Relaxed structures from a DFT study of gaseous NiCl(NH2); name: amidochloronickel

They can include metastable forms and fragments. An ion may have rearranged or come apart. Learned potentials proposed many of the starting structures.

The neutral form of NiCl(NH2) (1 Cl, 2 H, 1 N and 1 Ni atoms, triplet), relaxed in ωB97X-D3(BJ):
5
pbc="F F F"
Ni 0.71 -0.376 -0.347
Cl 2.435 -1.27 -1.181
N -0.731 0.382 0.355
H -1.597 -0.093 0.568
H -0.816 1.357 0.605

The cation of NiCl(NH2) (1 Cl, 2 H, 1 N and 1 Ni atoms, charge +1, doublet), relaxed in ωB97X-D3(BJ):
5
pbc="F F F"
Ni 0.719 -0.347 -0.596
Cl 2.364 -1.157 -1.463
N -0.737 0.361 0.457
H -1.551 -0.172 0.778
H -0.795 1.315 0.823

The anion of NiCl(NH2) (1 Cl, 2 H, 1 N and 1 Ni atoms, charge -1, doublet), relaxed in ωB97X-D3(BJ):
5
pbc="F F F"
Ni 0.727 -0.38 -0.365
Cl 2.498 -1.301 -1.226
N -0.763 0.396 0.357
H -1.616 -0.082 0.608
H -0.845 1.366 0.627
